Relaxed point defects in CdMgCu3In3Si4S16 (P-4)

Each is one defect in a periodic cell, named by the atoms that it adds and removes. Nearby atoms may have rearranged, and its site needn't be the most stable one. Unless it was free, the lattice is the bulk crystal's, which may come from another functional.

One interstitial In atom (Cd4Cu12In13Mg4S64Si16, charge +3), relaxed in r2SCAN:
113
Lattice="11.3301 0 0 0 11.3301 0 0 0 19.4958" pbc="T T T"
S 1.327 1.548 1.435
S 6.994 1.561 1.446
S 4.334 4.102 1.448
S 10.002 4.115 1.435
S 1.322 7.202 1.426
S 10.008 9.792 1.426
S 6.994 7.232 1.469
S 4.335 9.762 1.469
Si -0.001 2.832 2.449
Si -0.001 8.497 2.437
Si 5.665 2.831 2.486
Si 5.665 8.497 2.52
S 4.303 1.599 3.602
S 9.946 1.638 3.591
S 1.383 4.024 3.59
S 7.027 4.062 3.603
S 4.296 7.277 3.644
S 9.934 7.32 3.578
S 1.395 9.673 3.578
S 7.034 9.717 3.644
In 0.111 5.785 4.706
In 11.218 11.208 4.706
In 5.67 0.007 4.898
Cu 8.449 2.805 4.872
Cu 2.881 2.855 4.873
In 5.66 5.656 4.897
Cu 2.822 8.473 4.936
Cu 8.506 8.521 4.935
S 1.607 1.318 6.098
S 9.723 4.346 6.098
S 7.338 6.984 6.223
S 3.992 10.009 6.224
S 7.281 1.402 6.256
S 4.047 4.262 6.254
S 1.582 7.032 6.278
S 9.747 9.961 6.279
Si 8.477 -0.001 7.283
Si 2.852 5.665 7.282
In 0 2.832 7.352
Si 8.493 5.685 7.419
Si 2.837 11.309 7.419
S 4.198 1.259 8.419
S 7.131 4.406 8.419
S 9.894 6.889 8.439
S 1.435 10.105 8.439
S 4.155 6.822 8.472
S 7.175 10.172 8.473
S 9.818 1.228 8.603
S 1.512 4.437 8.603
Cu 5.636 0.014 9.743
Cu 5.694 5.651 9.742
Cu 11.301 5.719 9.803
In 2.826 8.496 9.811
In 8.504 8.498 9.811
Cu 0.031 11.273 9.805
In 2.953 2.717 10.015
In 8.377 2.948 10.014
S 1.18 1.434 11.108
S 6.831 1.426 11.119
S 4.499 4.24 11.119
S 10.148 4.232 11.108
S 1.22 7.122 11.095
S 6.876 7.118 11.051
S 4.454 9.877 11.05
S 10.108 9.873 11.095
Si -0.001 2.833 12.24
Si -0.001 8.497 12.202
Si 5.665 8.498 12.167
Si 5.665 2.833 12.251
S 4.282 7.278 13.219
S 9.944 7.277 13.244
S 1.386 9.717 13.243
S 7.047 9.717 13.219
S 4.265 1.615 13.266
S 9.938 1.611 13.259
S 1.391 4.054 13.259
S 7.064 4.051 13.266
Cu 2.824 2.833 14.598
Cu 8.505 2.832 14.598
In -0.001 5.679 14.58
In 5.664 5.687 14.568
Cu 2.84 8.491 14.558
Cu 8.49 8.504 14.558
In -0.001 11.316 14.58
In 5.666 11.308 14.567
S 1.597 1.359 15.878
S 7.254 1.365 15.863
S 4.075 4.301 15.863
S 9.732 4.306 15.879
S 1.616 7.034 15.867
S 7.267 7.045 15.863
S 4.062 9.95 15.863
S 9.713 9.961 15.866
Si 8.485 0.001 16.95
Si 2.844 5.664 16.951
Si 8.491 5.675 16.952
Si 2.838 11.32 16.951
S 4.098 1.325 18.02
S 9.746 1.347 18.008
S 1.583 4.318 18.008
S 7.231 4.34 18.021
S 4.103 6.999 18.023
S 9.748 7.017 18.02
S 1.582 9.977 18.019
S 7.226 9.996 18.022
Cd 0.003 0.007 19.4
Cd 11.326 5.656 19.401
Mg 2.844 2.827 19.466
Mg 8.485 2.837 19.465
Cd 5.67 5.672 19.465
Mg 2.849 8.491 19.477
Mg 8.479 8.504 19.477
Cd 5.658 11.321 19.464

One interstitial In atom (Cd4Cu12In13Mg4S64Si16, charge +1), relaxed in r2SCAN:
113
Lattice="11.3301 0 0 0 11.3301 0 0 0 19.4958" pbc="T T T"
Mg 2.781 8.491 0.006
Mg 8.548 8.483 0
Mg 2.732 2.828 0.121
Mg 8.607 2.813 0.138
Cd 5.713 11.226 0.142
Cd 5.591 5.761 0.152
S 1.28 1.516 1.52
S 6.992 1.583 1.483
S 4.324 4.066 1.491
S 10.074 4.123 1.52
S 1.332 7.219 1.498
S 7.014 7.29 1.512
S 4.293 9.71 1.516
S 9.992 9.754 1.499
Si 0.011 2.821 2.617
Si 5.663 2.826 2.598
Si 5.657 8.499 2.613
Si 11.326 8.486 2.573
S 4.305 1.585 3.664
S 9.948 1.609 3.68
S 1.389 4.038 3.69
S 7.023 4.067 3.659
S 4.308 7.242 3.681
S 9.965 7.259 3.663
S 1.353 9.712 3.667
S 7.009 9.744 3.687
Cu 8.495 8.491 4.95
Cu 2.852 2.807 4.975
Cu 8.482 2.838 4.962
In 0.002 5.654 4.986
In 5.662 5.652 5.026
Cu 2.822 8.477 4.954
In 5.652 11.328 5.036
In 11.321 11.322 4.986
S 1.606 1.372 6.286
S 7.273 1.393 6.303
S 4.054 4.259 6.311
S 9.71 4.279 6.285
S 1.618 7.025 6.287
S 7.286 7.044 6.289
S 4.025 9.933 6.295
S 9.696 9.952 6.28
Si 8.492 0.004 7.366
Si 2.828 5.646 7.37
Si 8.505 5.666 7.364
Si 2.81 11.318 7.366
S 7.124 4.45 8.448
S 9.886 6.882 8.443
S 1.432 10.099 8.448
S 7.113 10.117 8.448
S 4.189 1.204 8.452
S 9.875 1.214 8.45
S 1.444 4.435 8.452
S 4.202 6.869 8.452
Cu 5.657 0.002 9.749
In 8.496 2.831 9.744
In 2.816 8.485 9.739
In 8.496 8.493 9.728
In 2.816 2.82 9.752
Cu 5.654 5.647 9.752
Cu 11.328 5.662 9.757
Cu 11.31 11.309 9.753
S 6.882 7.112 11.05
S 1.199 1.435 11.066
S 6.879 1.453 11.07
S 4.435 4.2 11.075
S 10.103 4.214 11.066
S 1.214 7.109 11.078
S 4.429 9.876 11.051
S 10.091 9.869 11.075
Si 5.66 2.827 12.138
Si 11.315 2.825 12.125
Si 5.658 8.496 12.1
Si 11.318 8.49 12.135
S 4.275 1.607 13.23
S 9.921 1.647 13.234
S 1.381 4.001 13.231
S 7.048 4.041 13.234
S 4.293 7.29 13.217
S 9.942 7.284 13.238
S 1.365 9.699 13.234
S 7.027 9.696 13.218
In 11.291 0 14.471
In 0.016 5.65 14.472
In 5.74 5.733 14.472
Cu 2.83 8.486 14.539
Cu 8.473 8.49 14.547
In 5.582 11.252 14.48
Cu 2.793 2.736 14.559
Cu 8.517 2.903 14.576
S 4.027 4.345 15.731
S 7.273 1.314 15.765
S 1.622 6.988 15.82
S 9.682 9.999 15.82
S 1.568 1.289 15.88
S 9.746 4.359 15.89
S 7.279 7.07 15.917
S 4.032 9.907 15.897
Si 2.823 5.661 16.956
Si 8.684 5.855 16.972
Si 2.648 11.135 16.961
Si 8.492 11.323 16.971
In 5.667 2.88 17.601
S 9.992 7.228 17.93
S 9.73 1.338 18.046
S 1.596 4.315 18.043
S 4.09 6.974 18.043
S 1.353 9.779 17.954
S 7.231 10.004 18.053
S 3.736 0.955 18.367
S 7.656 4.755 18.457
Cd 11.321 5.706 19.479
Cd 11.328 11.283 19.493

One interstitial In atom (Cd4Cu12In13Mg4S64Si16, charge +2, atomic moments summing to 0.7 μB), relaxed in r2SCAN:
113
Lattice="11.3301 0 0 0 11.3301 0 0 0 19.4958" pbc="T T T"
S 1.326 1.56 1.449
S 7.001 1.567 1.437
S 4.328 4.097 1.438
S 10.003 4.103 1.449
S 1.319 7.205 1.425
S 10.01 9.789 1.425
S 6.997 7.233 1.453
S 4.332 9.761 1.454
Si -0.001 2.832 2.491
Si 5.665 2.832 2.484
Si 0 8.497 2.453
Si 5.665 8.497 2.509
S 4.306 1.606 3.596
S 9.964 1.624 3.631
S 1.365 4.04 3.63
S 7.023 4.057 3.596
S 4.298 7.268 3.614
S 9.943 7.323 3.589
S 1.387 9.671 3.589
S 7.032 9.726 3.613
In 0.074 5.779 4.791
In 11.255 11.214 4.791
In 5.661 0 4.899
Cu 8.435 2.784 4.881
Cu 2.893 2.879 4.881
In 5.669 5.664 4.899
Cu 2.845 8.477 4.929
Cu 8.484 8.517 4.929
S 1.717 1.233 6.051
S 9.611 4.432 6.052
S 7.268 1.377 6.268
S 4.062 4.287 6.267
S 1.614 7.045 6.284
S 7.249 7.068 6.252
S 4.08 9.927 6.252
S 9.715 9.949 6.284
Si 2.908 5.715 7.327
Si 8.422 11.279 7.327
In -0.001 2.832 7.385
Si 8.454 5.731 7.367
Si 2.875 11.264 7.367
S 4.205 1.224 8.415
S 7.123 4.441 8.415
S 4.248 6.927 8.434
S 9.873 6.898 8.425
S 1.457 10.097 8.426
S 7.082 10.067 8.434
S 9.713 1.095 8.656
S 1.617 4.569 8.656
Cu 5.69 5.683 9.743
Cu 5.64 11.312 9.743
Cu 11.281 5.734 9.794
In 2.836 8.492 9.803
In 8.494 8.501 9.803
Cu 0.049 11.259 9.795
In 2.95 2.763 9.923
In 8.379 2.902 9.923
S 6.825 1.428 11.103
S 1.197 1.455 11.059
S 4.505 4.237 11.102
S 10.131 4.209 11.059
S 1.217 7.13 11.098
S 6.888 7.115 11.082
S 4.441 9.88 11.082
S 10.112 9.865 11.098
Si -0.001 2.832 12.192
Si 5.665 2.833 12.228
Si 0 8.497 12.203
Si 5.664 8.497 12.17
S 9.946 1.617 13.241
S 1.383 4.048 13.241
S 4.284 7.279 13.232
S 7.045 9.716 13.231
S 4.266 1.624 13.265
S 7.064 4.041 13.266
S 9.946 7.274 13.251
S 1.384 9.72 13.251
Cu 2.819 2.838 14.59
Cu 8.511 2.826 14.59
In 0.002 5.669 14.568
In 5.666 5.676 14.558
Cu 2.839 8.494 14.564
Cu 8.491 8.501 14.564
In 5.663 11.319 14.557
In 11.329 11.326 14.568
S 1.598 1.361 15.879
S 7.26 1.363 15.865
S 4.069 4.3 15.866
S 9.732 4.305 15.879
S 1.612 7.03 15.867
S 7.268 7.036 15.864
S 4.062 9.959 15.865
S 9.717 9.966 15.866
Si 8.489 0 16.954
Si 2.84 5.665 16.953
Si 8.493 5.671 16.955
Si 2.837 11.324 16.955
S 4.097 1.327 18.025
S 9.752 1.342 18.015
S 1.578 4.322 18.015
S 7.232 4.338 18.026
S 4.099 6.997 18.028
S 9.751 7.01 18.025
S 1.579 9.984 18.024
S 7.23 9.998 18.028
Cd 0.008 0.012 19.427
Cd 11.321 5.652 19.427
Mg 2.835 2.825 19.471
Mg 8.494 2.839 19.47
Cd 5.667 5.67 19.472
Mg 2.84 8.489 19.481
Mg 8.489 8.505 19.481
Cd 5.661 11.324 19.472

S in place of one Cu atom (Cd4Cu11In12Mg4S65Si16, charge +1), loosely relaxed in r2SCAN:
112
Lattice="11.3301 0 0 0 11.3301 0 0 0 19.4958" pbc="T T T"
S 7.159 1.654 1.296
S 1.319 1.532 1.423
S 4.392 4.103 1.424
S 7.03 7.209 1.446
S 4.397 9.744 1.413
S 10.095 4.124 1.516
S 1.386 7.191 1.486
S 10.024 9.692 1.457
Si 5.803 2.843 2.411
Si 11.256 2.674 2.505
Si 0.031 8.444 2.532
Si 5.7 8.482 2.507
S 4.5 1.467 3.314
S 9.863 1.5 3.597
S 7.077 4.072 3.606
S 4.331 7.277 3.615
S 1.354 9.722 3.628
S 7.068 9.68 3.633
S 10.019 7.206 3.666
S 1.246 3.755 3.938
S 2.185 2.136 4.811
In 5.726 0.03 4.87
Cu 8.495 2.821 4.926
In 5.671 5.648 4.935
Cu 8.495 8.41 4.919
Cu 2.861 8.495 4.883
In 11.128 11.143 4.902
In 11.282 5.807 5.281
S 3.916 10.14 6.121
S 7.264 1.384 6.263
S 9.678 4.253 6.314
S 4.077 4.382 6.277
S 7.274 7.01 6.264
S 1.699 7.146 6.325
S 9.609 9.862 6.335
S 1.137 1.327 6.522
Si 2.781 0.031 7.419
Si 8.443 5.643 7.395
Si 2.944 5.742 7.385
Si 8.412 11.305 7.379
S 4.147 1.295 8.408
S 1.515 4.535 8.438
S 9.842 6.868 8.445
S 7.027 10.099 8.448
S 9.785 1.18 8.477
S 7.075 4.437 8.478
S 4.267 6.993 8.486
S 1.44 10.115 8.47
Cu 5.604 0.047 9.738
Cu 0.005 5.688 9.744
Cu 11.312 0.016 9.762
In 2.817 2.909 9.807
In 8.476 2.853 9.8
Cu 5.668 5.708 9.791
In 2.85 8.521 9.838
In 8.475 8.52 9.756
S 1.213 1.475 11.051
S 6.843 1.471 11.059
S 10.123 4.225 11.056
S 4.446 4.255 11.1
S 1.204 7.138 11.069
S 6.891 7.154 11.097
S 4.44 9.931 11.112
S 10.099 9.886 11.062
Si 11.327 2.844 12.152
Si 5.658 2.856 12.168
Si 5.678 8.543 12.173
Si 11.319 8.514 12.155
S 4.285 1.639 13.247
S 9.953 1.627 13.23
S 1.388 4.047 13.228
S 7.057 4.059 13.233
S 4.297 7.318 13.238
S 9.947 7.291 13.227
S 1.378 9.723 13.227
S 7.065 9.753 13.239
In 0.016 0.02 14.535
In 5.678 0.03 14.544
In 0.018 5.682 14.512
In 5.681 5.691 14.524
Cu 8.513 8.523 14.55
Cu 2.835 2.844 14.57
Cu 8.51 2.846 14.558
Cu 2.835 8.52 14.56
S 4.086 4.312 15.846
S 9.752 4.321 15.84
S 7.288 7.057 15.847
S 9.753 9.972 15.848
S 1.622 1.364 15.872
S 7.292 1.382 15.871
S 1.616 7.03 15.851
S 4.083 9.976 15.855
Si 8.531 0.009 16.934
Si 2.857 5.671 16.932
Si 8.524 5.691 16.917
Si 2.852 11.325 16.953
S 4.105 1.318 18.048
S 9.839 1.327 17.982
S 1.61 4.33 18.026
S 7.279 4.36 18.001
S 4.111 7.006 18.009
S 9.785 7 18.029
S 1.602 9.973 18.028
S 7.275 10.014 18.023
Mg 8.649 2.92 19.383
Cd 0.056 5.685 19.446
Cd 5.687 5.679 19.442
Cd 11.321 11.261 19.449
Cd 5.73 0.034 19.49
Mg 2.868 2.832 19.49
Mg 2.868 8.484 19.49
Mg 8.496 8.483 19.467

S in place of one Mg atom (Cd4Cu12In12Mg3S65Si16, charge -2), loosely relaxed in r2SCAN:
112
Lattice="11.3301 0 0 0 11.3301 0 0 0 19.4958" pbc="T T T"
Mg 8.539 8.454 0.003
Cd 0.139 0.128 0.055
Mg 8.496 2.808 0.088
Cd 5.565 5.494 0.1
Cd 0.024 5.352 0.308
S 6.961 7.214 1.422
S 4.337 9.734 1.409
S 10.051 9.759 1.416
S 6.958 1.535 1.504
S 4.243 3.987 1.51
S 1.318 7.213 1.455
S 1.293 1.601 1.658
S 9.788 4.03 1.777
Si 5.604 2.835 2.537
Si 0.003 8.49 2.52
Si 5.658 8.488 2.499
Si 11.226 2.735 2.679
S 4.301 7.28 3.635
S 1.372 9.696 3.645
S 7.016 9.71 3.625
S 4.279 1.572 3.683
S 1.278 4.013 3.741
S 6.994 3.99 3.718
S 9.965 7.292 3.654
S 9.875 1.511 3.803
In 5.645 5.645 4.917
Cu 2.839 8.486 4.943
Cu 8.47 8.499 4.937
In 5.656 11.319 4.94
Cu 2.824 2.817 4.963
Cu 8.446 2.803 5.036
In 11.308 5.672 4.977
In 0.013 11.276 4.976
S 1.617 1.342 6.293
S 7.241 1.337 6.336
S 4.033 4.296 6.276
S 9.695 4.283 6.296
S 7.263 7.026 6.264
S 1.612 7.053 6.288
S 4.055 9.931 6.287
S 9.705 9.91 6.3
Si 2.83 5.673 7.355
Si 8.479 5.661 7.35
Si 2.846 11.312 7.362
Si 8.495 11.298 7.365
S 4.216 1.212 8.445
S 9.877 1.19 8.443
S 1.461 4.453 8.449
S 9.88 6.866 8.425
S 7.117 4.447 8.457
S 4.211 6.881 8.453
S 1.482 10.103 8.475
S 7.127 10.083 8.456
Cu 5.688 0.007 9.739
In 2.84 2.834 9.745
In 8.522 2.835 9.738
In 8.542 8.493 9.733
Cu 0.007 5.673 9.756
Cu 5.674 5.678 9.759
In 2.86 8.493 9.785
Cu 0.01 11.324 9.759
S 6.908 1.456 11.043
S 6.939 7.124 11.044
S 1.224 1.468 11.052
S 4.46 4.203 11.056
S 10.125 4.21 11.06
S 1.229 7.119 11.074
S 4.502 9.878 11.059
S 10.123 9.86 11.061
Si 5.692 2.831 12.132
Si 5.748 8.517 12.132
Si 0.013 2.84 12.158
Si 0.021 8.503 12.165
S 1.402 9.81 13.127
S 4.344 1.618 13.237
S 9.98 1.607 13.233
S 7.105 4.049 13.158
S 1.384 4.054 13.233
S 4.387 7.292 13.184
S 7.105 9.719 13.247
S 10.013 7.297 13.292
Cu 2.974 8.684 14.354
Cu 8.463 2.785 14.521
Cu 2.887 2.866 14.531
In 5.815 5.708 14.51
In 0.055 0.019 14.578
In 5.708 -0.001 14.58
Cu 8.543 8.498 14.608
In 0.062 5.65 14.663
S 1.783 7.205 15.584
S 1.677 1.371 15.824
S 9.602 4.321 15.782
S 4.18 4.367 15.762
S 4.103 9.972 15.849
S 7.308 1.353 15.884
S 7.31 7.065 15.948
S 9.772 9.984 15.892
Si 2.924 5.804 16.721
Si 8.539 0.005 17.011
Si 2.926 0.057 16.992
Si 8.499 5.639 17.04
S 1.216 4.693 17.207
S 4.082 1.413 18.018
S 1.602 10.049 18.022
S 9.78 1.346 18.078
S 7.228 4.298 18.086
S 4.083 6.934 18.076
S 7.282 10.019 18.093
S 9.815 6.826 18.198
S 1.379 3.459 18.882
Cd 5.582 0.09 19.436
Mg 2.795 8.482 19.455

S in place of one Mg atom (Cd4Cu12In12Mg3S65Si16, charge -1, atomic moments summing to 0.7 μB), loosely relaxed in r2SCAN:
112
Lattice="11.3301 0 0 0 11.3301 0 0 0 19.4958" pbc="T T T"
Cd 0.103 0.044 0.046
Mg 8.502 8.498 -0.001
Mg 8.462 2.772 0.073
Cd 5.602 5.5 0.112
Cd 11.123 5.552 0.344
S 6.982 7.214 1.423
S 4.336 9.713 1.401
S 10.03 9.758 1.442
S 6.97 1.504 1.515
S 1.301 1.645 1.518
S 4.301 3.996 1.538
S 1.317 7.226 1.465
S 9.775 4.003 1.736
Si 0.009 8.504 2.541
Si 5.662 8.478 2.502
Si 11.246 2.74 2.64
Si 5.641 2.819 2.562
S 4.307 7.266 3.631
S 1.381 9.716 3.647
S 7.016 9.7 3.625
S 4.292 1.562 3.681
S 1.291 4.01 3.696
S 7.023 3.984 3.728
S 9.978 7.285 3.656
S 9.923 1.498 3.764
Cu 2.818 2.804 4.941
In 5.653 5.633 4.924
Cu 2.847 8.483 4.938
Cu 8.471 8.483 4.937
Cu 8.487 2.786 5.016
In 11.319 5.658 4.981
In 0.018 11.266 5.019
In 5.664 11.307 4.952
S 7.262 1.337 6.316
S 1.619 1.353 6.299
S 4.031 4.279 6.265
S 9.715 4.269 6.298
S 1.615 7.045 6.277
S 7.268 7.016 6.264
S 4.059 9.926 6.287
S 9.703 9.896 6.303
Si 2.835 5.664 7.344
Si 8.489 5.652 7.347
Si 2.85 11.312 7.358
Si 8.496 11.294 7.361
S 4.222 1.208 8.441
S 9.879 1.189 8.435
S 1.468 4.45 8.448
S 4.216 6.87 8.444
S 9.88 6.859 8.432
S 7.123 4.44 8.452
S 1.48 10.103 8.463
S 7.124 10.083 8.454
Cu 0.019 0.004 9.747
In 2.846 2.828 9.738
In 8.522 2.827 9.731
In 8.532 8.486 9.728
Cu 5.683 11.329 9.741
Cu 0.016 5.668 9.753
Cu 5.677 5.668 9.755
In 2.858 8.487 9.759
S 6.909 1.447 11.041
S 6.918 7.129 11.049
S 10.118 9.878 11.046
S 1.241 1.452 11.058
S 4.465 4.197 11.059
S 10.135 4.199 11.054
S 1.227 7.125 11.073
S 4.475 9.88 11.06
Si 0.015 2.82 12.142
Si 5.698 2.823 12.128
Si 0.011 8.517 12.136
Si 5.722 8.522 12.13
S 4.338 1.619 13.236
S 9.971 1.607 13.227
S 1.384 4.038 13.23
S 7.119 4.039 13.155
S 4.365 7.296 13.205
S 9.967 7.323 13.246
S 7.082 9.727 13.244
S 1.382 9.773 13.177
Cu 2.936 8.647 14.429
Cu 8.488 2.804 14.539
Cu 2.872 2.851 14.546
In 0.007 5.677 14.519
In 5.817 5.698 14.466
In 0.025 0.019 14.569
In 5.704 0.011 14.577
Cu 8.526 8.524 14.598
S 1.745 7.104 15.63
S 1.646 1.364 15.832
S 4.21 4.32 15.751
S 9.671 4.331 15.794
S 7.299 1.377 15.888
S 7.308 7.056 15.912
S 4.098 9.988 15.871
S 9.749 9.992 15.895
Si 2.983 5.746 16.718
Si 2.886 0.047 17.004
Si 8.524 0.023 17.008
Si 8.512 5.654 17.004
S 1.294 4.604 17.357
S 1.575 10 18.002
S 9.788 1.346 18.081
S 3.973 1.422 18.087
S 7.264 4.319 18.076
S 4.101 6.91 18.06
S 9.809 6.919 18.123
S 7.249 10.055 18.089
S 1.588 3.808 19.195
Mg 2.805 8.465 19.446
Cd 5.545 0.113 19.454

S in place of one Si atom (Cd4Cu12In12Mg4S65Si15, charge +2), relaxed in r2SCAN:
112
Lattice="11.3301 0 0 0 11.3301 0 0 0 19.4958" pbc="T T T"
Cd 0.005 -0.001 0.015
Cd 5.666 0.005 0.018
Mg 2.833 2.838 0.01
Mg 8.499 2.824 0.015
Cd 5.667 5.657 0.017
Cd 11.326 5.665 0.016
S 9.998 9.757 1.45
S 1.334 1.572 1.46
S 6.995 1.569 1.471
S 4.333 4.094 1.468
S 10 4.092 1.462
S 1.333 7.236 1.452
S 6.994 7.241 1.451
S 4.335 9.755 1.453
Si 0.001 2.831 2.537
Si 5.665 2.833 2.546
Si 0 8.498 2.528
Si 5.665 8.497 2.538
S 4.303 1.607 3.647
S 9.968 1.608 3.638
S 1.361 4.057 3.639
S 7.03 4.057 3.644
S 4.303 7.276 3.644
S 9.965 7.272 3.624
S 1.367 9.724 3.622
S 7.026 9.718 3.644
Cu 2.833 2.835 4.934
Cu 8.498 2.83 4.933
In 5.675 5.673 4.949
In 11.323 5.668 4.937
Cu 2.825 8.501 4.928
Cu 8.505 8.494 4.929
In 0.006 11.327 4.933
In 5.66 11.322 4.953
S 1.611 1.386 6.273
S 7.29 1.369 6.268
S 4.043 4.298 6.266
S 9.721 4.277 6.273
S 7.298 7.045 6.28
S 1.595 7.06 6.264
S 4.034 9.95 6.279
S 9.737 9.935 6.264
Si 2.826 0.009 7.337
Si 2.822 5.686 7.317
Si 8.508 5.655 7.336
Si 8.51 11.309 7.317
S 9.891 1.212 8.418
S 1.442 4.452 8.419
S 4.2 6.886 8.425
S 7.135 10.106 8.427
S 4.22 1.191 8.46
S 7.114 4.473 8.459
S 9.877 6.854 8.48
S 1.456 10.144 8.482
In 8.419 2.76 9.647
In 2.92 2.908 9.644
Cu 5.643 5.692 9.749
In 2.849 8.496 9.741
In 8.485 8.498 9.745
Cu 0.026 0.025 9.783
Cu 11.304 5.638 9.782
Cu 5.69 11.3 9.75
S 1.185 1.479 11.049
S 6.885 1.439 11.076
S 4.448 4.226 11.078
S 10.152 4.188 11.051
S 1.229 7.118 11.07
S 6.885 7.119 11.065
S 4.449 9.871 11.064
S 10.106 9.877 11.074
S 0.006 2.83 12.128
Si 5.667 2.831 12.147
Si 0.002 8.496 12.138
Si 5.668 8.497 12.144
S 4.286 1.611 13.219
S 9.966 1.652 13.234
S 1.367 4.006 13.234
S 7.047 4.05 13.219
S 4.29 7.283 13.227
S 9.938 7.28 13.208
S 1.396 9.71 13.21
S 7.046 9.71 13.227
Cu 8.531 2.794 14.519
Cu 2.801 2.86 14.524
In 5.671 5.678 14.534
In 5.665 11.313 14.532
In 11.265 5.738 14.61
Cu 2.857 8.517 14.551
Cu 8.476 8.473 14.551
In 0.062 11.253 14.61
S 7.301 1.362 15.812
S 4.03 4.3 15.812
S 1.625 7.034 15.833
S 9.709 9.954 15.837
S 1.606 1.372 15.87
S 9.725 4.288 15.869
S 7.265 7.018 15.866
S 4.066 9.976 15.865
Si 2.852 0.007 16.977
Si 8.514 0.008 16.959
Si 2.819 5.654 16.961
Si 8.479 5.654 16.975
S 4.108 1.346 18.031
S 9.771 1.333 18.026
S 1.558 4.33 18.025
S 7.226 4.315 18.032
S 4.095 6.971 18.018
S 9.752 6.982 18.028
S 1.579 10.009 18.029
S 7.237 10.021 18.016
Mg 2.84 8.49 19.491
Mg 8.491 8.503 19.489

S in place of one In atom (Cd4Cu12In11Mg4S65Si16, charge +1), relaxed in r2SCAN:
112
Lattice="11.3301 0 0 0 11.3301 0 0 0 19.4958" pbc="T T T"
Mg 2.832 2.833 0.001
Mg 8.497 2.84 0.002
Cd 5.659 5.679 -0.002
Cd 11.325 5.683 0.013
Mg 2.834 8.511 0
Mg 8.5 8.51 0.007
S 1.325 1.575 1.455
S 6.993 1.579 1.461
S 4.335 4.103 1.459
S 10.001 4.097 1.465
S 6.99 7.248 1.463
S 1.334 7.26 1.469
S 4.34 9.773 1.462
S 10.008 9.779 1.461
Si 0.007 2.842 2.539
Si 5.665 2.845 2.534
Si 0.005 8.522 2.543
Si 5.672 8.518 2.54
S 4.302 1.619 3.637
S 1.375 4.066 3.634
S 7.023 4.065 3.646
S 9.977 7.287 3.634
S 7.04 9.735 3.646
S 9.987 1.616 3.656
S 4.321 7.312 3.673
S 1.366 9.758 3.654
In 5.695 0.036 4.932
Cu 8.51 2.849 4.931
Cu 2.855 2.861 4.938
In 0.022 5.686 4.944
Cu 8.516 8.507 4.937
In 0.024 0.038 4.995
In 5.667 5.67 4.971
Cu 2.861 8.566 4.953
S 1.621 7.106 6.237
S 1.643 1.448 6.317
S 7.302 1.386 6.276
S 4.037 4.323 6.276
S 9.748 4.289 6.253
S 7.304 7.044 6.268
S 4.076 10.037 6.332
S 9.74 9.954 6.27
Si 2.772 5.684 7.337
Si 8.528 5.66 7.323
Si 8.513 11.321 7.344
Si 2.822 0.055 7.384
S 9.882 1.201 8.444
S 7.163 4.422 8.408
S 1.394 4.492 8.366
S 4.171 6.9 8.428
S 9.882 6.888 8.432
S 7.133 10.077 8.408
S 4.38 1.245 8.481
S 1.472 10.196 8.502
Cu 5.68 5.701 9.633
S 3.257 2.638 9.682
Cu 0.031 5.648 9.673
In 8.543 2.832 9.753
In 2.804 8.497 9.757
In 8.483 8.462 9.755
Cu 5.73 11.268 9.777
Cu 11.284 0.052 9.87
S 4.545 3.922 10.67
S 6.992 1.36 11.094
S 10.143 4.195 11.053
S 1.183 7.131 11.052
S 6.848 7.085 11.051
S 4.429 9.862 11.069
S 10.055 9.861 11.083
S 1.161 1.306 11.252
Si 5.701 2.68 12.128
Si 5.63 8.463 12.147
Si 0.001 2.788 12.158
Si 11.297 8.489 12.157
S 6.951 4.068 13.134
S 4.262 1.591 13.212
S 1.383 4.044 13.209
S 4.238 7.238 13.202
S 9.926 7.261 13.227
S 7.013 9.664 13.232
S 9.896 1.672 13.291
S 1.342 9.685 13.252
In 11.305 0.019 14.516
Cu 8.39 2.874 14.549
In -0.001 5.644 14.515
In 5.638 11.286 14.541
Cu 2.818 2.839 14.55
In 5.617 5.666 14.563
Cu 2.806 8.467 14.554
Cu 8.491 8.481 14.561
S 7.231 1.347 15.84
S 1.6 1.357 15.843
S 9.681 4.315 15.829
S 9.71 9.972 15.844
S 4.044 4.284 15.875
S 1.577 7.01 15.865
S 7.241 7.023 15.853
S 4.033 9.941 15.857
Si 8.488 0 16.944
Si 2.816 11.324 16.948
Si 2.809 5.656 16.963
Si 8.476 5.669 16.957
S 4.078 1.322 18.027
S 9.74 1.343 18.013
S 1.554 4.333 18.049
S 7.226 4.337 18.041
S 4.072 6.99 18.033
S 9.74 6.992 18.035
S 1.559 10.001 18.035
S 7.234 10.008 18.035
Cd 5.662 0.013 19.489
Cd 11.319 0.02 19.476
